Relaxed structures: P63/mmc BN(0001) on P41212 TeO2(101)

8 cells of BN(0001) on 1 of TeO2(101), with [11-20] along [010]; the film is strained by +3.5% and −4.6% in the plane and +0.4% along its normal. The learned potential PET-MAD placed the film on the substrate, for up to three pairs of terminations. DFT then relaxed up to 6 Å on each side of the interface, with the rest of the substrate held and the rest of the film rigid, and the same atoms of each slab alone.

The strained slab of P63/mmc BN(0001) alone (48 B and 48 N atoms), relaxed in r2SCAN+rVV10:
96
Lattice="4.7759 0 0 0 8.9761 0 0 0 30.24" pbc="T T F"
N 0.767 1.139 6.822
N 3.155 1.139 6.822
B 1.961 1.909 6.821
B 4.349 1.909 6.821
N 1.961 3.383 6.822
N 4.349 3.384 6.822
B 0.767 4.153 6.821
B 3.155 4.154 6.821
N 0.767 5.627 6.822
N 3.155 5.628 6.822
B 1.961 6.397 6.821
B 4.349 6.397 6.821
N 1.96 7.871 6.822
N 4.348 7.871 6.822
B 0.767 8.642 6.821
B 3.155 8.641 6.821
B 0.759 1.231 10.158
B 3.147 1.231 10.158
N 1.953 2.002 10.157
N 4.341 2.002 10.157
B 1.953 3.475 10.158
B 4.341 3.475 10.158
N 0.759 4.246 10.157
N 3.147 4.246 10.157
B 0.759 5.719 10.158
B 3.147 5.719 10.158
N 1.953 6.49 10.157
N 4.341 6.49 10.157
B 1.953 7.963 10.158
B 4.341 7.963 10.158
N 0.759 8.734 10.157
N 3.147 8.734 10.157
N 0.757 1.215 13.495
N 3.145 1.215 13.495
B 1.951 1.986 13.495
B 4.339 1.986 13.495
N 1.951 3.459 13.495
N 4.339 3.459 13.495
B 0.757 4.23 13.495
B 3.145 4.23 13.495
N 0.757 5.703 13.495
N 3.145 5.703 13.495
B 1.951 6.474 13.495
B 4.339 6.474 13.495
N 1.951 7.947 13.495
N 4.339 7.947 13.495
B 0.757 8.718 13.495
B 3.145 8.718 13.495
B 0.754 1.222 16.742
B 3.142 1.222 16.742
N 1.948 1.993 16.742
N 4.336 1.993 16.742
B 1.948 3.466 16.742
B 4.336 3.466 16.742
N 0.754 4.237 16.742
N 3.142 4.237 16.742
B 0.754 5.71 16.742
B 3.142 5.71 16.742
N 1.948 6.481 16.742
N 4.336 6.481 16.742
B 1.948 7.954 16.742
B 4.336 7.954 16.742
N 0.754 8.725 16.742
N 3.142 8.725 16.742
N 0.761 1.186 20.08
N 3.149 1.186 20.08
B 1.955 1.956 20.08
B 4.343 1.956 20.08
N 1.955 3.43 20.08
N 4.343 3.43 20.08
B 0.761 4.2 20.08
B 3.149 4.2 20.08
N 0.761 5.674 20.08
N 3.149 5.674 20.08
B 1.955 6.444 20.08
B 4.343 6.444 20.08
N 1.955 7.918 20.08
N 4.343 7.918 20.08
B 0.761 8.688 20.08
B 3.149 8.688 20.08
B 0.763 1.249 23.419
B 3.151 1.249 23.419
N 1.957 2.019 23.418
N 4.345 2.019 23.418
B 1.957 3.493 23.419
B 4.345 3.493 23.419
N 0.763 4.263 23.418
N 3.151 4.263 23.418
B 0.763 5.737 23.419
B 3.151 5.737 23.419
N 1.957 6.507 23.418
N 4.345 6.507 23.418
B 1.957 7.981 23.419
B 4.345 7.981 23.419
N 0.763 8.751 23.418
N 3.151 8.751 23.418
